Relaxed structures from a DFT study of these cases:
- an O vacancy with added N near the interface of amorphous Al2O3 on amorphous InGa3Zn2O8
- an O vacancy near the interface of amorphous Al2O3 on amorphous InGa3Zn2O8

They can include metastable forms and reference structures, such as a clean host or a free molecule. Learned potentials proposed many of the starting structures, and made any amorphous part.

A periodic cell (Al52Ga30In10NO157Zn20, charge +3, net moment 2 μB), relaxed in HSE06:
270
Lattice="11 0 0 0 11 0 0 0 25.3497" pbc="T T T"
Ga 8.417 3.823 0.136
In 2.579 3.848 0.322
O 7.826 9.357 0.275
O 0.355 9.887 0.293
Zn 7.229 0.261 0.529
Zn 3.66 0.65 0.694
O 5.608 7.144 0.692
Ga 5.678 5.233 0.932
Ga 9.608 9.113 0.888
Ga 3.519 7.289 1.035
O 8.971 5.407 1.057
In 10.981 6.18 1.148
O 5.852 3.199 1.189
O 1.576 7.671 1.218
O 3.753 5.338 1.304
O 9.108 2.755 1.49
Zn 0.046 2.896 1.589
O 0.464 1.011 1.717
O 3.054 2.329 1.699
O 3.379 10.113 1.832
Zn 1.537 9.633 1.879
O 9.075 10.466 2.179
O 6.326 0.428 2.251
O 0.738 4.535 2.343
O 9.906 7.773 2.272
Zn 8.339 6.402 2.612
Ga 6.086 2.178 2.657
O 6.006 5.46 2.835
O 4.004 7.728 2.834
Ga 10.385 0.376 3.054
Zn 8.822 3.592 3.113
O 7.294 7.933 3.116
Zn 4.268 4.625 3.203
In 7.355 9.965 3.363
Ga 2.843 2.018 3.472
Ga 5.683 7.216 3.464
Ga 3.957 9.922 3.545
O 0.465 9.837 3.588
O 4.656 2.702 3.861
Ga 10.674 8.139 3.905
O 7.317 2.587 3.985
O 0.93 6.803 4.041
Ga 1.161 4.909 4.073
O 8.966 5.194 4.077
O 2.97 0.402 4.226
O 9.992 1.764 4.241
Zn 2.768 7.243 4.324
O 5.544 9.735 4.411
O 1.724 2.993 4.546
O 3.112 5.265 4.663
O 8.5 10.648 4.993
O 3.123 8.944 5.113
Zn 1.688 10.296 5.115
Ga 8.278 1.481 5.171
O 5.372 7.219 5.327
Ga 5.503 2.637 5.549
O 9.953 8.075 5.577
Zn 10.808 2.795 5.718
O 0.448 4.708 5.811
In 8.055 4.794 5.837
O 6.068 4.35 5.901
Zn 4.676 5.684 6.113
Ga 4.863 8.893 6.054
O 6.626 1.298 6.16
O 8.848 2.818 6.463
In 2.352 3.902 6.468
Zn 10.69 6.411 6.452
O 0.573 10.413 6.638
O 4.04 2.642 6.746
In 8.857 9.442 6.656
O 4.581 10.547 7.008
O 6.854 9.139 7.229
O 8.996 5.858 7.274
O 0.959 2.54 7.428
O 1.134 7.199 7.476
Ga 6.354 10.947 7.461
O 3.442 5.342 7.61
Zn 1.486 0.686 7.694
Ga 0.697 8.913 7.72
O 4.288 8.113 7.905
O 8.539 0.169 8.054
Ga 4.374 1.984 8.415
In 8.113 2.207 8.394
N 6.343 4.927 8.471
O 9.974 9.021 8.494
Ga 3.836 9.927 8.629
O 6.108 1.416 8.725
O 3.088 0.778 8.844
Zn 2.612 7.188 8.768
O 2.03 9.462 8.859
O 7.21 4.265 9.037
Zn 9.213 5.246 9.031
Ga 4.468 4.999 9.074
In 6.033 8.03 9.095
Ga 0.348 2.769 9.203
O 9.623 3.334 9.379
O 0.165 0.878 9.56
O 4.246 3.313 9.71
O 5.452 9.955 9.661
Ga 9.516 10.924 9.715
O 1.54 3.991 9.884
O 7.725 7.317 9.91
Ga 9.419 8.017 9.97
O 4.636 6.499 10.061
Zn 1.835 0.033 10.323
O 10.104 6.366 10.293
O 8.241 1.158 10.474
Zn 6.283 0.485 10.605
O 1.987 7.001 10.678
Ga 2.887 3.295 10.996
O 9.705 9.551 11.014
In 0.676 5.467 11.269
O 2.932 9.813 11.294
O 2.292 1.663 11.503
In 9.149 2.616 11.762
Zn 7.769 6.317 11.764
Ga 4.344 6.419 11.909
Ga 2.126 8.347 11.97
O 5.249 1.115 12.098
O 10.921 3.628 12.062
O 8.138 4.471 12.118
O 3.504 4.674 12.071
O 6.02 7.004 12.365
Zn 3.687 0.087 12.546
O 10.262 1.047 12.829
Ga 1.048 1.407 12.9
O 8.441 7.889 12.906
Ga 9.806 9.137 12.898
O 0.557 8.34 13.018
O 3.417 7.53 13.054
O 0.665 5.67 13.339
Ga 6.159 1.89 13.468
O 1.992 10.965 13.546
O 8.008 2.109 13.602
Ga 6.71 8.285 13.574
O 5.987 3.705 13.687
Zn 4.115 4.14 13.816
Al 7.813 4.126 13.837
O 6.523 10.081 13.794
Al 0.151 4.073 13.882
O 1.372 2.774 14.005
Al 0.696 7.088 14.329
O 9.7 10.04 14.482
Ga 9.416 0.949 14.621
O 9.51 4.014 14.581
O 7.499 5.647 14.782
Al 3.739 7.534 14.921
O 4.205 5.733 15.018
O 5.781 7.633 15.109
O 3.433 9.33 15.144
O 5.506 1.386 15.155
Al 2.061 10.466 15.218
O 2.086 6.841 15.321
O 10.317 7.299 15.354
Al 6.464 10.863 15.351
O 3.306 3.451 15.522
Al 5.885 5.812 15.64
Al 1.501 2.529 15.812
O 0.835 4.305 15.805
Al 8.757 6.519 15.773
O 8.056 0.405 15.924
O 10.559 1.925 15.856
Al 2.529 5.152 15.862
Al 9.978 9.009 15.995
O 2.328 0.981 16.051
O 8.287 8.252 16.103
O 0.713 9.652 16.058
Al 4.806 2.727 16.208
Al 9.835 3.569 16.381
O 5.851 4.152 16.489
O 5.78 9.812 16.558
Al 6.637 8.233 16.768
Al 4.122 9.371 16.801
O 9.042 5.187 16.93
O 8.149 2.883 16.965
O 4.088 7.644 17.006
O 6.763 6.391 17.175
Al 7.376 4.432 17.373
Al 8.039 1.227 17.501
O 2.639 5.305 17.601
O 2.939 10.221 17.649
O 4.382 1.967 17.692
O 1.622 2.593 17.761
Al 1.197 9.632 17.795
Al 2.758 1.05 17.927
O 10.276 9.135 18.109
O 10.411 3.489 18.188
Al 2.928 6.972 18.154
O 1.484 7.971 18.261
O 6.619 0.626 18.352
Al 1.294 4.343 18.374
O 9.458 0.84 18.482
Al 0.015 1.827 18.545
O 6.936 8.538 18.494
O 0.984 0.234 18.588
O 0.23 5.736 18.62
Al 7.355 6.842 18.948
Al 9.568 5.068 18.954
Al 10.848 7.443 18.979
O 7.604 4.794 19.089
O 9.1 6.87 19.078
Al 5.224 1.557 19.228
Al 9.57 10.278 19.348
Al 6.48 10.069 19.413
O 4.812 9.366 19.629
O 3.485 0.942 19.685
O 3.582 6.8 19.762
O 6.065 2.912 20.135
O 2.034 4.243 20.06
O 6.08 6.454 20.121
O 8.079 10.099 20.225
O 0.588 1.917 20.252
Al 1.098 0.168 20.48
Al 6.256 4.703 20.517
O 5.816 0.461 20.641
Al 5.015 7.848 20.622
O 2.199 9.745 20.596
O 9.891 4.705 20.679
O 0.274 7.504 20.701
Al 3.873 10.467 20.67
Al 3.069 5.505 20.817
O 10.552 10.344 20.78
Al 1.459 3.032 21.228
O 4.492 4.607 21.395
Al 6.691 1.814 21.46
Al 0.164 5.819 21.535
Al 1.835 8.148 21.525
O 6.346 8.643 21.597
O 8.368 2.321 21.941
O 1.921 6.263 21.909
O 3.701 8.2 21.879
Al 7.743 9.575 21.882
O 7.307 4.858 22.021
Al 8.975 4.161 22.106
O 1.123 0.409 22.286
O 2.813 2.438 22.258
O 0.584 4.007 22.36
O 4.027 10.922 22.482
Al 4.263 3.371 22.629
Al 10.754 10.168 22.587
O 9.225 9.048 22.719
O 5.734 2.416 22.838
O 9.936 6.002 22.815
O 7.25 0.084 22.87
Al 2.603 0.814 23.035
O 0.953 8.83 23.05
Al 8.59 1.368 23.447
Al 6.697 5.769 23.41
O 5.131 6.402 23.44
Al 9.373 7.463 23.529
Al 4.31 7.904 23.473
Al 5.506 10.786 23.464
O 10.079 0.468 23.892
O 9.395 3.682 23.878
Al 0.145 3.98 24.014
O 7.697 7.111 24.028
O 5.47 9.143 24.145
O 4.172 3.477 24.401
O 2.243 0.548 24.708
Al 5.822 2.606 24.73
O 3.013 7.966 24.677
O 7.613 1.948 24.827
O 6.745 4.568 24.787
Al 1.189 8.381 24.78
O 5.299 0.813 24.931
O 0.676 2.604 25.023
O 1.039 5.143 24.99
O 10.377 7.722 24.983
Al 6.657 8.167 25.028
Al 0.514 0.74 25.196

A periodic cell (Al52Ga30In10O158Zn20), relaxed in r2SCAN:
270
Lattice="11 0 0 0 11 0 0 0 25.3497" pbc="T T T"
Ga 8.403 3.797 0.155
O 7.873 9.396 0.228
O 0.296 9.887 0.241
In 2.546 3.888 0.459
Zn 3.627 0.75 0.732
Zn 7.541 0.359 0.77
O 5.86 7.131 0.885
Ga 9.595 9.086 0.906
Ga 5.605 5.163 0.959
Ga 3.302 7.281 0.999
O 8.96 5.361 1.11
O 3.742 5.469 1.117
O 5.808 3.144 1.241
In 10.957 6.15 1.216
O 1.458 7.715 1.181
O 9.129 2.691 1.466
Zn 0.072 2.833 1.641
O 0.441 0.944 1.692
O 3.042 2.339 1.798
Zn 1.499 9.749 1.84
O 3.325 10.216 1.834
O 9.015 10.523 2.148
O 6.348 0.437 2.321
O 0.816 4.46 2.318
O 9.879 7.775 2.295
Zn 8.298 6.399 2.65
O 3.929 7.84 2.657
Ga 6.057 2.187 2.781
O 6.086 5.412 2.783
Ga 5.654 7.25 3.034
Ga 10.357 0.37 3.075
Zn 8.896 3.624 3.071
O 7.311 7.973 3.173
Ga 3.903 9.937 3.537
In 7.333 9.982 3.511
Ga 2.943 2.071 3.604
O 0.43 9.831 3.554
O 1.015 6.736 3.847
O 7.432 2.631 3.934
Ga 10.756 8.064 3.911
Zn 4.818 4.671 3.991
O 4.736 2.634 4.103
Ga 1.237 4.839 4.088
O 9.016 5.218 4.061
O 10.057 1.803 4.203
O 2.948 0.403 4.291
Zn 2.91 7.105 4.269
O 5.479 9.793 4.49
O 1.718 2.943 4.633
O 3.076 5.166 4.71
O 5.099 7.101 4.887
O 3.022 8.886 5
O 8.634 10.687 5.008
Ga 8.323 1.525 5.138
Zn 1.608 10.253 5.077
O 10.185 8.147 5.63
O 6.01 4.478 5.659
Zn 10.878 2.764 5.75
O 0.455 4.719 5.817
In 8.094 4.765 5.833
Ga 4.715 8.72 5.929
Ga 5.483 2.695 6.009
O 6.639 1.221 6.131
O 8.868 2.811 6.43
Zn 4.943 5.974 6.448
In 2.388 4.02 6.587
Zn 10.758 6.413 6.579
In 9.142 9.574 6.773
O 1.035 10.475 6.848
O 3.829 2.305 6.877
O 4.482 10.263 7.09
Zn 2.289 0.918 7.24
O 9.033 5.874 7.24
Ga 6.249 10.762 7.233
O 7.146 9.179 7.261
O 0.997 2.5 7.427
O 1.395 7.036 7.38
O 4.791 7.627 7.472
O 3.751 5.086 7.732
Ga 1.088 8.811 7.713
O 6.098 3.232 7.965
O 8.991 0.279 8.114
In 7.905 2.104 8.326
O 10.334 8.871 8.425
Ga 4.669 2.014 8.636
O 6.117 0.815 8.801
Zn 2.842 6.893 8.813
O 2.492 8.931 8.85
Ga 3.953 9.95 8.918
O 3.257 0.742 8.999
Ga 5.18 4.799 9.012
Zn 8.698 5.232 9.02
O 6.795 5.67 8.989
In 6.26 7.784 8.968
Ga 0.208 2.799 9.099
O 9.4 3.324 9.346
O 1.45 4.033 9.781
Ga 9.601 0.031 9.867
O 0.131 1.107 9.906
O 4.422 3.318 9.927
Ga 9.629 8.073 9.917
O 5.383 9.483 9.937
O 4.447 6.388 9.953
O 7.852 8.01 10.215
Zn 1.817 0.329 10.318
O 9.838 6.278 10.285
O 8.154 1.02 10.592
Zn 6.343 0.032 10.684
O 1.729 7.066 10.659
Ga 2.875 3.482 10.887
O 10.026 9.594 11.028
In 0.537 5.477 11.156
O 2.745 9.964 11.247
O 2.367 1.863 11.593
In 9.042 2.624 11.65
Zn 7.89 6.431 11.607
Ga 4.36 6.458 11.782
Ga 2.055 8.406 11.874
O 5.275 0.988 12.04
O 10.859 3.598 11.961
O 8.129 4.523 12.091
O 3.352 4.809 12.095
O 6.064 6.936 12.316
Zn 3.594 0.213 12.481
Ga 1 1.572 12.849
O 10.217 1.144 12.861
O 3.442 7.624 12.923
Ga 9.838 9.172 12.878
O 8.518 7.867 12.999
O 0.595 8.416 13.093
O 0.471 5.706 13.292
Ga 6.103 1.902 13.366
O 1.924 0.112 13.524
Ga 6.732 8.253 13.494
O 7.943 2.17 13.589
O 5.903 3.718 13.612
Al 10.973 4.094 13.689
Zn 4.035 4.176 13.745
O 6.573 10.055 13.738
Al 7.746 4.146 13.784
O 1.221 2.91 14.064
Al 0.649 7.098 14.3
O 9.685 10.075 14.475
Ga 9.397 0.987 14.603
O 9.47 4.041 14.593
O 7.459 5.648 14.769
Al 3.711 7.557 14.759
O 4.179 5.758 14.977
O 5.741 7.655 15.047
O 5.472 1.39 15.085
O 3.35 9.342 15.087
O 2.077 6.829 15.235
Al 1.986 10.511 15.151
Al 6.456 10.876 15.269
O 10.319 7.313 15.397
O 3.268 3.468 15.489
Al 5.845 5.832 15.602
Al 8.74 6.532 15.726
Al 1.434 2.557 15.839
O 8.029 0.427 15.899
O 10.521 1.939 15.9
Al 2.538 5.176 15.867
O 2.285 1.002 16.038
Al 9.939 9.031 15.976
Al 4.777 2.728 16.143
O 0.847 4.324 16.123
O 8.244 8.256 16.083
O 0.677 9.692 16.054
Al 9.818 3.599 16.394
O 5.815 4.159 16.445
O 5.742 9.851 16.488
Al 6.57 8.251 16.72
Al 4.079 9.405 16.714
O 8.997 5.212 16.921
O 8.11 2.9 16.96
O 4.117 7.7 17.026
O 6.698 6.406 17.158
Al 7.33 4.451 17.349
Al 8.019 1.241 17.478
O 2.696 5.359 17.607
O 2.938 10.24 17.644
O 4.366 1.982 17.652
O 1.598 2.563 17.806
Al 1.187 9.651 17.776
Al 2.738 1.063 17.914
O 10.241 9.137 18.106
O 10.346 3.483 18.215
Al 1.245 4.381 18.215
Al 2.952 7.023 18.156
O 1.474 7.987 18.233
O 6.594 0.643 18.332
O 6.903 8.574 18.446
O 9.418 0.835 18.491
O 0.956 0.224 18.605
Al 10.986 1.834 18.567
O 0.18 5.758 18.573
Al 9.528 5.076 18.948
Al 7.311 6.87 18.914
Al 10.82 7.456 18.948
O 7.559 4.808 19.073
O 9.056 6.889 19.086
Al 5.199 1.592 19.203
Al 6.454 10.096 19.369
Al 9.528 10.267 19.353
O 3.472 0.967 19.671
O 4.817 9.376 19.683
O 3.541 6.841 19.789
O 1.974 4.271 20.012
O 6.02 2.943 20.132
O 6.039 6.474 20.096
O 8.028 10.075 20.234
O 0.548 1.905 20.28
Al 1.078 0.159 20.49
Al 6.225 4.731 20.519
O 5.785 0.491 20.624
O 2.211 9.755 20.607
O 9.855 4.704 20.669
O 0.268 7.508 20.667
Al 4.985 7.853 20.658
Al 3.884 10.514 20.688
Al 3.018 5.505 20.793
O 10.522 10.339 20.779
Al 1.431 3.059 21.201
O 4.449 4.642 21.421
Al 6.628 1.844 21.477
Al 0.135 5.824 21.516
Al 1.825 8.146 21.524
O 6.318 8.567 21.683
O 1.887 6.26 21.912
O 3.683 8.174 21.923
Al 7.685 9.557 21.901
O 8.314 2.329 21.958
O 7.263 4.885 22.032
Al 8.947 4.199 22.125
O 2.788 2.447 22.238
O 1.115 0.386 22.299
O 0.556 4.014 22.361
O 4.029 10.924 22.509
Al 10.715 10.166 22.586
Al 4.213 3.407 22.68
O 9.186 9.048 22.711
O 9.883 6.021 22.766
O 7.188 0.07 22.876
O 5.7 2.464 22.857
O 0.899 8.812 23.025
Al 2.593 0.826 23.052
Al 8.521 1.328 23.442
Al 6.661 5.75 23.468
Al 9.332 7.462 23.526
Al 4.296 7.897 23.518
O 5.089 6.376 23.593
Al 5.474 10.767 23.573
O 10.037 0.471 23.862
O 9.374 3.726 23.887
Al 0.139 3.972 24.032
O 7.673 7.097 24.038
O 5.452 9.112 24.224
O 4.104 3.451 24.451
O 2.214 0.547 24.719
O 2.946 8.009 24.654
Al 5.774 2.58 24.785
O 6.715 4.513 24.81
Al 1.106 8.376 24.761
O 5.215 0.842 24.949
O 7.596 1.915 24.852
O 0.644 2.593 25.029
O 1.002 5.162 24.998
O 10.329 7.69 24.978
Al 6.697 8.174 25.092
Al 0.479 0.742 25.175
